Relaxed structures from a DFT study of interstitial H in amorphous In-Zn oxide (In:Zn = 1:1)

They can include metastable forms and reference structures, such as a clean host or a free molecule. Learned potentials proposed many of the starting structures, and made any amorphous part.

A periodic cell (HIn36O90Zn36, charge -1), relaxed in r2SCAN:
163
Lattice="12.7562 0 0 0 12.7562 0 0 0 12.7562" pbc="T T T"
O 0.45 7.19 0.124
In 8.359 5.967 0.232
In 8.968 0.922 0.299
In 4.742 7.675 0.269
O 10.923 12.327 0.309
O 6.837 1.658 0.55
O 2.15 3.889 0.568
O 3.919 11.145 0.707
O 3.451 1.082 0.844
O 6.916 7.401 0.818
In 5.458 12.747 0.912
Zn 4.139 4.385 0.959
In 10.858 4.162 1.072
O 10.357 6.2 1.071
In 2.024 12.264 1.111
O 10.378 2.158 1.233
O 3.657 6.166 1.22
O 9.177 9.56 1.214
In 11.143 10.364 1.19
O 6.627 10.924 1.167
O 0.637 10.469 1.396
Zn 11.787 0.796 1.535
O 7.611 4.694 1.698
O 0.789 1.388 1.885
Zn 6.724 3.026 1.911
O 8.644 0.27 2.196
Zn 5.026 10.24 2.207
In 0.051 6.843 2.289
O 4.869 8.318 2.301
O 11.597 8.481 2.278
O 4.84 3.355 2.439
O 12.602 4.718 2.403
In 1.507 3.457 2.48
In 8.24 11.055 2.583
Zn 3.85 1.698 2.705
O 1.743 7.9 2.856
O 5.076 0.278 3.044
In 6.731 7.406 2.998
In 3.497 6.912 3.203
O 10.295 10.687 3.206
O 10.224 3.773 3.303
Zn 8.576 4.842 3.344
In 9.78 8.594 3.302
O 2.065 11.957 3.257
In 9.684 1.667 3.397
O 8.729 6.793 3.42
In 1.244 9.853 3.351
O 7.648 9.252 3.511
O 11.463 0.423 3.572
O 7.548 2.348 3.595
O 2.417 2.122 3.938
Zn 6.662 0.596 4.038
O 2.524 4.908 3.968
O 5.32 6.039 3.957
In 0.733 0.777 4.06
Zn 4.577 4.24 4.127
O 4.946 10.421 4.098
Zn 3.751 11.835 4.358
In 11.752 4.54 4.47
O 12.641 6.45 4.552
O 7.69 11.816 4.557
Zn 11.282 11.402 4.681
H 2.361 9.92 4.845
O 12.522 9.759 4.883
O 0.095 2.772 5.044
O 8.285 4.876 5.282
In 6.618 9.948 5.257
Zn 1.697 6.387 5.476
Zn 8.799 6.753 5.47
O 10.027 8.303 5.507
O 9.498 1.625 5.575
In 7.708 2.939 5.595
O 3.337 7.421 5.594
O 6.832 7.758 5.592
Zn 11.959 8.002 5.622
In 2.227 3.355 5.74
O 4.39 3.309 5.795
Zn 5.145 6.646 5.833
O 0.503 12.378 5.876
O 6.705 1.116 6.082
O 3.66 12.702 6.114
Zn 1.132 10.393 6.169
Zn 4.788 1.513 6.316
Zn 11.261 2.283 6.251
In 8.552 12.496 6.397
O 10.991 4.276 6.473
O 10.456 11.472 6.466
O 1.595 5.016 6.864
O 8.027 10.443 6.88
Zn 1.947 0.308 6.988
Zn 3.739 8.744 7.031
Zn 9.776 9.598 7.004
O 5.32 9.969 6.975
O 12.548 7.125 7.283
Zn 7.281 7.161 7.366
O 2.66 10.366 7.37
Zn 9.289 4.465 7.54
Zn 12.386 5.213 7.455
O 2.049 2.205 7.557
O 7.459 3.446 7.584
O 5.597 6.236 7.689
O 9.044 6.376 7.652
O 11.497 1.337 7.886
O 0.001 10.043 7.904
In 11.932 11.974 7.887
In 4.365 11.606 7.994
O 4.918 0.991 8.311
Zn 6.821 1.657 8.348
Zn 6.845 9.976 8.287
O 8.302 0.374 8.482
In 5.998 4.481 8.678
Zn 2.03 4.762 8.755
O 1.049 12.656 8.754
In 12.118 8.233 8.937
O 10.172 9.02 8.933
Zn 3.563 2.172 8.969
O 0.089 4.11 9.047
O 3.95 8.21 8.958
O 7.382 8.297 8.978
Zn 1.677 10.285 9.036
In 0.454 2.017 9.101
O 3.928 4.089 9.051
O 9.73 3.492 9.265
In 10.031 1.298 9.492
O 5.898 11.119 9.455
In 9.09 7.151 9.627
In 5.739 7.449 9.837
O 10.988 11.998 9.837
O 3.207 11.268 9.908
O 6.596 2.832 10.004
O 7.265 5.689 10.027
O 11.162 6.564 10.184
O 0.994 8.78 10.187
In 7.382 12.236 10.386
O 2.28 1.862 10.461
Zn 8.172 3.861 10.533
In 11.256 4.261 10.513
In 2.716 7.56 10.457
Zn 10.227 10.322 10.505
Zn 2.059 12.682 10.504
O 2.057 5.583 10.578
O 11.774 1.824 10.682
Zn 3.885 4.722 10.918
O 8.642 1.034 11.077
O 4.558 6.502 11.23
O 8.471 10.68 11.194
In 4.539 10.684 11.391
Zn 11.999 12.701 11.435
O 5.607 12.73 11.543
Zn 5.901 2.057 11.615
O 5.788 8.991 11.589
O 8.992 7.617 11.684
O 9.366 4.384 11.933
O 11.537 9.443 11.961
O 1.032 11.968 11.96
O 4.538 3.379 12.076
O 3.03 8.889 12.079
In 11.128 7.329 12.231
Zn 2.791 2.346 12.274
O 12.212 4.481 12.273
In 0.963 9.345 12.347
Zn 1.161 5.333 12.353
In 7.703 9.264 12.554

A periodic cell (HIn36O90Zn36, charge -1), relaxed in HSE06:
163
Lattice="12.7562 0 0 0 12.7562 0 0 0 12.7562" pbc="T T T"
In 8.347 5.949 0.234
O 0.414 7.131 0.157
In 8.961 0.933 0.312
In 4.733 7.681 0.262
O 10.923 12.311 0.33
O 6.843 1.662 0.557
O 2.145 3.885 0.579
O 3.937 11.149 0.678
O 3.455 1.076 0.847
O 6.915 7.396 0.801
In 5.464 12.754 0.913
Zn 4.13 4.374 0.964
In 10.863 4.154 1.069
O 10.328 6.167 1.059
In 2.042 12.253 1.094
O 10.368 2.164 1.229
O 3.694 6.166 1.229
O 9.173 9.572 1.209
In 11.15 10.346 1.187
O 6.647 10.949 1.175
O 0.657 10.42 1.374
Zn 11.775 0.792 1.55
O 7.614 4.696 1.71
O 0.768 1.42 1.908
Zn 6.724 3.03 1.928
O 8.663 0.268 2.201
Zn 5.06 10.251 2.204
In 0.05 6.837 2.326
O 4.874 8.331 2.282
O 11.565 8.44 2.261
O 4.838 3.355 2.448
O 12.598 4.721 2.404
In 1.486 3.45 2.476
In 8.259 11.055 2.585
Zn 3.851 1.693 2.708
O 1.742 7.897 2.858
O 5.092 0.283 3.033
In 6.729 7.417 2.96
In 3.51 6.929 3.183
O 10.312 10.669 3.201
O 2.056 11.964 3.222
O 10.238 3.762 3.307
In 9.772 8.593 3.301
In 1.27 9.857 3.349
In 9.688 1.665 3.401
Zn 8.598 4.847 3.351
O 8.705 6.804 3.416
O 7.646 9.252 3.505
O 11.459 0.426 3.583
O 7.568 2.347 3.603
O 2.406 2.138 3.927
O 5.326 6.062 3.943
Zn 6.678 0.585 4.034
In 0.733 0.782 4.042
O 2.52 4.926 3.962
Zn 4.548 4.261 4.119
O 4.981 10.441 4.094
Zn 3.733 11.804 4.371
In 11.756 4.525 4.473
O 12.639 6.429 4.559
O 7.716 11.813 4.561
Zn 11.292 11.391 4.686
H 2.412 9.959 4.804
O 12.558 9.746 4.877
O 0.099 2.772 5.042
O 8.326 4.862 5.303
In 6.631 9.952 5.257
Zn 1.732 6.354 5.449
Zn 8.755 6.782 5.46
O 10.035 8.307 5.494
O 9.499 1.617 5.575
In 7.726 2.928 5.593
O 3.346 7.436 5.584
O 6.857 7.775 5.626
Zn 11.96 7.987 5.625
In 2.217 3.346 5.738
O 4.36 3.296 5.774
Zn 5.158 6.67 5.814
O 0.511 12.387 5.852
O 6.709 1.118 6.071
O 3.648 12.695 6.119
Zn 1.117 10.415 6.188
Zn 4.787 1.504 6.307
Zn 11.265 2.277 6.26
In 8.56 12.495 6.401
O 11.007 4.272 6.468
O 10.467 11.477 6.479
O 1.596 5.009 6.857
O 8.028 10.454 6.881
Zn 1.93 0.321 6.986
Zn 3.742 8.749 7.039
Zn 9.774 9.601 6.998
O 5.318 9.987 6.969
O 12.533 7.134 7.305
Zn 7.262 7.144 7.407
O 2.655 10.363 7.38
Zn 9.284 4.489 7.505
Zn 12.395 5.217 7.452
O 2.031 2.215 7.554
O 7.435 3.447 7.566
O 5.58 6.224 7.667
O 9.038 6.394 7.67
O 11.494 1.329 7.896
O -0.001 10.058 7.935
In 11.922 11.975 7.92
In 4.36 11.607 7.99
O 4.905 0.988 8.298
Zn 6.814 1.657 8.343
Zn 6.834 9.977 8.281
O 8.305 0.381 8.483
In 5.986 4.481 8.653
Zn 2.03 4.75 8.755
O 1.04 12.671 8.756
O 10.187 9.02 8.939
Zn 3.555 2.178 8.957
O 3.935 4.093 9.045
O 3.964 8.199 8.968
In 12.123 8.235 8.953
O 7.371 8.307 8.999
In 0.445 2.022 9.108
O 0.085 4.112 9.053
Zn 1.683 10.273 9.054
O 9.725 3.497 9.244
O 5.903 11.146 9.445
In 10.021 1.308 9.493
In 9.095 7.177 9.628
In 5.744 7.449 9.852
O 3.211 11.271 9.922
O 10.986 12.005 9.854
O 6.592 2.836 9.994
O 7.231 5.697 9.987
O 11.147 6.569 10.2
O 0.997 8.756 10.203
O 2.277 1.885 10.447
In 7.398 12.225 10.391
Zn 8.162 3.897 10.486
In 11.235 4.259 10.5
In 2.731 7.554 10.451
Zn 10.231 10.325 10.513
Zn 2.059 12.697 10.5
O 2.067 5.59 10.577
O 11.749 1.848 10.664
Zn 3.898 4.726 10.91
O 8.661 0.996 11.091
O 4.569 6.506 11.231
O 8.459 10.65 11.175
In 4.572 10.721 11.381
Zn 11.983 12.74 11.457
Zn 5.915 2.071 11.619
O 5.776 9.011 11.604
O 5.637 12.725 11.552
O 8.973 7.601 11.683
O 9.336 4.394 11.911
O 11.548 9.399 11.984
O 1.029 12.131 12
O 4.53 3.377 12.073
O 3.005 8.827 12.105
In 11.097 7.303 12.243
Zn 2.788 2.338 12.277
O 12.185 4.457 12.257
Zn 1.141 5.295 12.331
In 0.955 9.196 12.41
In 7.706 9.258 12.553

A periodic cell (HIn36O90Zn36, charge -1), relaxed in r2SCAN:
163
Lattice="12.7562 0 0 0 12.7562 0 0 0 12.7562" pbc="T T T"
In 8.96 0.911 0.337
In 8.399 6.012 0.278
In 4.688 7.665 0.291
O 10.852 12.307 0.31
O 6.837 1.615 0.547
O 3.983 11.036 0.643
O 2.074 3.759 0.716
O 3.481 0.951 0.822
O 6.919 7.409 0.827
In 5.465 12.69 0.908
Zn 4.059 4.339 0.999
In 10.881 4.222 1.142
O 10.439 6.323 1.082
In 2.087 12.064 1.061
O 10.384 2.187 1.206
O 3.619 6.134 1.233
In 11.144 10.373 1.179
O 6.662 10.879 1.196
O 9.237 9.474 1.253
O 0.576 10.422 1.332
Zn 11.761 0.803 1.52
O 7.64 4.693 1.693
O 0.849 0.926 1.788
Zn 6.746 3.019 1.859
In 0.093 6.926 2.017
O 8.608 0.292 2.248
Zn 5 10.201 2.232
O 4.858 8.279 2.318
O 4.874 3.271 2.384
O 12.632 4.918 2.402
O 11.791 8.592 2.604
In 8.257 11.054 2.608
Zn 3.8 1.651 2.66
In 1.494 3.615 2.733
O 1.8 7.921 2.68
O 5.104 0.263 3.048
In 6.742 7.417 2.986
O 10.303 10.702 3.223
O 2.302 11.598 3.193
O 10.264 3.833 3.275
In 3.478 6.886 3.282
In 9.8 8.588 3.322
In 9.673 1.76 3.382
Zn 8.545 4.828 3.367
O 8.739 6.791 3.424
In 0.937 9.689 3.361
O 11.429 0.591 3.525
O 7.68 9.244 3.527
O 7.548 2.41 3.601
In 0.868 0.364 3.88
O 2.384 2.032 3.904
O 2.771 4.894 3.925
O 5.414 6.031 3.949
Zn 6.719 0.611 3.996
Zn 4.753 4.207 4.038
O 4.971 10.358 4.133
Zn 3.869 11.85 4.368
In 11.502 4.96 4.55
Zn 11.098 11.696 4.638
O 7.691 11.799 4.579
O 0.425 3.553 4.737
O 0.231 11.137 4.766
H 0.267 2.617 5.072
O 0.733 8.415 5.232
O 8.358 4.844 5.308
In 6.66 9.935 5.274
Zn 8.816 6.759 5.476
Zn 11.817 7.405 5.515
O 10.101 8.335 5.522
O 9.439 1.562 5.57
In 7.674 2.929 5.626
O 3.514 7.459 5.605
O 6.915 7.761 5.638
O 0.261 1.161 5.748
In 2.431 3.611 5.743
O 4.541 3.323 5.755
Zn 5.252 6.587 5.825
O 6.672 1.093 6.07
Zn 1.706 6.966 6.149
O 3.513 12.748 6.101
Zn 4.763 1.496 6.307
Zn 11.235 1.984 6.278
Zn 0.93 10.067 6.254
In 8.507 12.495 6.439
O 11.045 3.959 6.536
O 10.488 11.524 6.496
Zn 1.797 0.641 6.818
O 1.732 5.193 6.947
O 8.061 10.432 6.911
Zn 3.873 8.744 7.045
Zn 9.819 9.607 7.001
O 5.344 10.046 6.981
O 2.611 10.257 7.22
O 12.529 6.923 7.336
Zn 12.445 4.982 7.422
Zn 7.317 7.109 7.4
O 2.111 2.46 7.627
O 7.488 3.402 7.622
Zn 9.372 4.374 7.559
O 5.62 6.21 7.702
O 9.081 6.302 7.655
In 4.277 11.625 7.936
O 11.396 1.258 8.047
O 12.691 10.011 7.961
In 11.861 11.925 8.055
O 4.891 0.974 8.297
Zn 6.849 9.988 8.309
Zn 6.796 1.642 8.394
O 8.256 0.341 8.529
O 1.049 12.713 8.564
In 6.041 4.467 8.702
Zn 2.08 4.645 8.796
In 12.062 8.13 8.904
O 10.151 8.979 8.935
Zn 1.757 10.079 8.948
Zn 3.566 2.151 9.035
O 3.923 8.187 8.979
O 7.367 8.286 8.975
In 0.424 1.993 9.136
O 0.106 4.064 9.111
O 4.002 4.057 9.108
O 9.713 3.463 9.354
O 5.843 11.099 9.458
In 9.987 1.28 9.603
In 9.05 7.098 9.629
O 3.166 11.198 9.8
In 5.733 7.454 9.87
O 10.941 11.934 9.943
O 6.601 2.825 10.056
O 7.276 5.687 10.051
O 11.122 6.499 10.142
O 0.98 8.663 10.099
In 7.346 12.201 10.405
Zn 1.993 12.594 10.384
O 2.251 1.762 10.495
In 2.693 7.456 10.48
Zn 10.175 10.243 10.544
Zn 8.166 3.863 10.612
In 11.253 4.232 10.554
O 2.087 5.471 10.638
O 11.792 1.768 10.765
Zn 3.944 4.678 10.966
O 8.594 1.001 11.123
O 8.427 10.644 11.222
O 4.563 6.475 11.25
In 4.528 10.635 11.31
Zn 12.001 12.647 11.493
O 5.581 12.705 11.536
Zn 5.857 2.019 11.635
O 5.781 8.953 11.598
O 8.986 7.622 11.672
O 1.031 11.749 11.827
O 11.502 9.423 11.943
O 9.384 4.431 11.985
O 3.01 8.88 12.006
O 4.464 3.297 12.123
In 11.128 7.306 12.118
In 0.944 9.428 12.203
O 12.197 4.514 12.307
Zn 2.726 2.251 12.35
Zn 1.202 5.208 12.389
In 7.689 9.253 12.603
O 0.462 7.226 12.709

A periodic cell (HIn36O90Zn36, charge -1), relaxed in HSE06:
163
Lattice="12.7562 0 0 0 12.7562 0 0 0 12.7562" pbc="T T T"
In 8.957 0.918 0.341
In 8.4 6.007 0.283
In 4.669 7.679 0.291
O 10.841 12.281 0.312
O 6.84 1.618 0.554
O 3.996 11.034 0.624
O 2.076 3.771 0.729
O 3.479 0.928 0.806
O 6.923 7.408 0.817
In 5.467 12.693 0.905
Zn 4.063 4.344 0.997
In 10.894 4.215 1.137
O 10.428 6.296 1.063
In 2.095 12.026 1.054
O 10.38 2.19 1.199
In 11.14 10.36 1.184
O 6.676 10.897 1.207
O 3.65 6.144 1.256
O 9.232 9.476 1.258
O 0.57 10.382 1.329
Zn 11.738 0.783 1.52
O 7.657 4.687 1.689
O 0.831 0.825 1.753
Zn 6.747 3.021 1.876
In 0.094 6.935 2.029
O 8.629 0.287 2.243
Zn 5.027 10.214 2.238
O 4.865 8.295 2.304
O 4.872 3.283 2.392
O 12.638 4.932 2.385
Zn 3.796 1.652 2.634
O 11.775 8.575 2.614
In 8.265 11.057 2.617
In 1.519 3.69 2.75
O 1.791 7.914 2.709
O 5.11 0.272 3.036
In 6.743 7.431 2.958
O 10.304 10.693 3.222
O 2.302 11.582 3.187
O 10.284 3.823 3.269
In 3.493 6.912 3.277
In 9.791 8.592 3.333
In 9.678 1.758 3.377
Zn 8.572 4.836 3.359
O 8.723 6.805 3.414
In 0.926 9.685 3.361
O 11.426 0.598 3.524
O 7.675 9.247 3.529
O 7.57 2.406 3.608
In 0.87 0.366 3.845
O 2.349 2.054 3.832
O 2.769 4.938 3.95
O 5.423 6.057 3.936
Zn 6.721 0.61 4
Zn 4.735 4.231 4.037
O 4.997 10.377 4.139
Zn 3.862 11.843 4.368
In 11.492 4.95 4.563
Zn 11.112 11.695 4.633
O 7.705 11.803 4.584
O 0.441 3.573 4.754
O 0.244 11.133 4.755
H 0.29 2.628 5.051
O 0.729 8.413 5.239
O 8.38 4.835 5.304
In 6.67 9.941 5.28
Zn 8.786 6.771 5.468
Zn 11.81 7.41 5.533
O 10.093 8.336 5.516
O 9.451 1.551 5.566
In 7.718 2.919 5.627
O 3.525 7.483 5.606
O 0.28 1.17 5.708
O 4.49 3.308 5.733
O 6.933 7.778 5.674
In 2.416 3.632 5.762
Zn 5.263 6.613 5.811
O 6.681 1.108 6.064
Zn 1.721 6.963 6.123
O 3.508 12.748 6.105
Zn 4.766 1.495 6.304
Zn 11.253 1.977 6.28
Zn 0.932 10.061 6.259
In 8.514 12.497 6.442
O 11.051 3.952 6.542
O 10.493 11.53 6.499
Zn 1.786 0.652 6.818
O 8.059 10.448 6.913
O 1.731 5.208 6.96
Zn 9.811 9.613 6.993
O 5.344 10.07 6.98
Zn 3.884 8.757 7.065
O 2.613 10.258 7.235
Zn 12.447 4.983 7.433
O 12.508 6.923 7.353
Zn 7.298 7.084 7.435
O 2.09 2.469 7.633
O 7.476 3.407 7.61
Zn 9.375 4.383 7.557
O 5.609 6.181 7.676
O 9.07 6.303 7.677
In 4.279 11.632 7.937
O 12.69 10.018 7.967
O 11.4 1.247 8.05
In 11.853 11.921 8.066
O 4.884 0.975 8.29
Zn 6.842 9.985 8.306
Zn 6.798 1.645 8.389
O 8.262 0.348 8.53
O 1.038 12.714 8.565
In 6.032 4.463 8.689
Zn 2.073 4.64 8.807
In 12.068 8.133 8.908
O 10.161 8.968 8.934
Zn 3.552 2.149 9.031
O 3.946 8.165 8.993
O 7.353 8.287 8.991
Zn 1.752 10.095 8.956
O 0.095 4.054 9.125
O 4.004 4.052 9.11
In 0.415 1.987 9.154
O 9.723 3.454 9.354
O 5.854 11.117 9.457
In 9.996 1.275 9.609
In 9.05 7.117 9.63
O 3.184 11.204 9.805
In 5.74 7.456 9.902
O 10.929 11.914 9.934
O 7.25 5.695 10.024
O 6.602 2.83 10.051
O 0.983 8.657 10.096
O 11.114 6.51 10.16
In 7.361 12.194 10.408
Zn 1.987 12.586 10.388
O 2.245 1.753 10.498
In 11.234 4.262 10.546
In 2.702 7.465 10.479
Zn 10.164 10.231 10.546
Zn 8.163 3.887 10.581
O 2.091 5.49 10.638
O 11.795 1.72 10.758
Zn 3.948 4.688 10.958
O 8.614 0.969 11.13
O 8.408 10.619 11.212
O 4.566 6.483 11.265
In 4.554 10.66 11.303
Zn 11.992 12.607 11.494
O 5.609 12.698 11.544
Zn 5.866 2.03 11.641
O 5.768 8.965 11.616
O 8.975 7.616 11.67
O 1.032 11.708 11.819
O 9.37 4.455 11.961
O 2.987 8.855 12.019
O 11.496 9.408 11.953
O 4.457 3.303 12.119
In 11.108 7.31 12.127
In 0.933 9.406 12.204
O 12.19 4.455 12.293
Zn 2.725 2.251 12.362
Zn 1.176 5.195 12.373
In 7.687 9.252 12.612
O 0.43 7.208 12.725

A periodic cell (In36O90Zn36), relaxed in r2SCAN:
162
Lattice="12.7562 0 0 0 12.7562 0 0 0 12.7562" pbc="T T T"
O 10.915 12.442 0.203
In 8.992 0.991 0.251
In 8.367 6.072 0.26
In 4.685 7.672 0.283
O 6.86 1.64 0.527
O 3.991 11.064 0.648
O 3.478 0.976 0.839
O 2.013 3.755 0.781
O 6.914 7.468 0.842
In 5.486 12.713 0.897
In 11.065 10.528 0.997
Zn 4.016 4.318 1.056
In 10.773 4.26 1.073
O 10.479 6.407 1.066
In 2.095 12.098 1.091
O 10.423 2.209 1.181
O 3.597 6.124 1.188
O 9.302 9.403 1.172
O 6.683 10.877 1.161
O 0.42 10.289 1.364
Zn 11.799 0.852 1.523
O 7.605 4.687 1.607
O 0.873 1.004 1.887
Zn 6.713 3.016 1.865
In 0.014 6.861 1.976
O 8.71 0.249 2.125
Zn 5.007 10.198 2.203
O 4.808 8.275 2.32
O 4.854 3.26 2.429
O 12.528 4.881 2.608
O 1.768 7.837 2.584
In 8.266 11.065 2.578
Zn 3.792 1.638 2.695
In 1.368 3.411 2.76
O 5.114 0.255 3.028
In 6.686 7.456 3.022
O 10.371 10.638 3.081
O 10.079 3.836 3.166
In 3.428 6.813 3.248
In 9.776 8.55 3.218
O 2.307 11.557 3.174
In 9.642 1.705 3.336
Zn 8.378 4.851 3.333
In 1.02 9.604 3.33
O 8.687 6.786 3.402
O 11.803 8.037 3.351
O 7.704 9.273 3.491
O 11.446 0.588 3.553
O 7.551 2.369 3.584
O 2.623 4.801 3.909
O 5.355 5.984 3.914
In 0.862 0.301 3.975
Zn 6.671 0.618 4.043
O 2.388 1.926 3.99
Zn 4.636 4.171 4.096
O 5.02 10.378 4.102
Zn 3.895 11.848 4.355
In 11.485 4.504 4.468
O 7.761 11.852 4.532
O 0.18 10.983 4.634
Zn 11.086 11.621 4.555
O 0.216 3.122 4.831
O 8.312 4.877 5.264
O 1.011 8.49 5.278
In 6.69 9.968 5.26
O 9.588 1.647 5.533
Zn 8.816 6.78 5.464
Zn 11.919 8.003 5.453
O 10.05 8.372 5.515
In 7.793 2.927 5.615
O 3.56 7.457 5.596
O 6.886 7.774 5.554
In 2.248 3.49 5.723
O 4.4 3.341 5.806
Zn 5.251 6.543 5.798
O 0.293 0.488 6.005
Zn 11.601 1.942 6.015
O 6.721 1.132 6.058
O 3.648 12.739 6.099
Zn 1.778 6.941 6.162
Zn 1.046 10.211 6.207
Zn 4.8 1.559 6.327
O 10.477 11.535 6.411
In 8.564 12.554 6.404
O 11.008 4.302 6.458
Zn 1.969 0.509 6.942
O 1.682 5.172 6.922
O 8.059 10.495 6.883
Zn 3.878 8.785 7.016
Zn 9.805 9.66 6.993
O 5.375 10.054 6.973
O 12.485 7.045 7.165
O 2.664 10.355 7.247
Zn 7.274 7.204 7.351
Zn 12.435 5.129 7.457
O 2.089 2.397 7.624
O 7.503 3.439 7.602
Zn 9.34 4.463 7.57
O 9.033 6.379 7.595
O 5.628 6.234 7.681
In 11.963 12.094 7.818
O 11.453 1.457 7.916
O 12.704 10.101 7.866
In 4.354 11.648 7.963
O 4.921 1.025 8.31
Zn 6.881 10.035 8.297
Zn 6.822 1.692 8.398
O 8.291 0.398 8.48
In 6.043 4.5 8.686
O 1.086 12.715 8.697
Zn 2.101 4.696 8.788
In 12.089 8.215 8.813
O 3.943 8.21 8.947
O 10.162 9.026 8.891
Zn 1.712 10.237 8.942
O 7.373 8.329 8.957
In 0.458 2.047 9.099
Zn 3.581 2.186 9.052
O 0.129 4.143 9.089
O 3.994 4.096 9.116
O 9.736 3.563 9.328
In 10.029 1.356 9.476
O 5.895 11.144 9.461
In 9.06 7.139 9.573
In 5.742 7.482 9.848
O 3.198 11.25 9.832
O 11.005 12.043 9.773
O 7.295 5.72 10.029
O 6.606 2.879 10.056
O 11.142 6.557 10.079
O 0.984 8.733 10.051
In 2.701 7.519 10.443
Zn 10.207 10.371 10.4
In 7.382 12.27 10.394
O 2.267 1.824 10.518
In 11.302 4.272 10.546
Zn 2.044 12.648 10.47
Zn 8.188 3.911 10.595
O 2.091 5.529 10.646
O 11.797 1.865 10.699
O 8.641 1.091 11.038
Zn 3.952 4.72 10.982
O 4.572 6.516 11.231
O 8.496 10.73 11.226
In 4.548 10.667 11.318
Zn 12.031 12.722 11.361
O 5.603 12.742 11.531
Zn 5.849 2.069 11.633
O 8.963 7.638 11.627
O 5.786 8.981 11.581
O 11.497 9.506 11.841
O 1.046 11.796 11.915
O 9.405 4.485 11.991
In 11.096 7.388 12.047
O 2.998 8.902 12.008
O 4.445 3.331 12.146
In 0.934 9.444 12.193
O 12.207 4.556 12.342
Zn 2.719 2.287 12.373
Zn 1.231 5.217 12.383
In 7.696 9.291 12.551
O 0.396 7.28 12.712
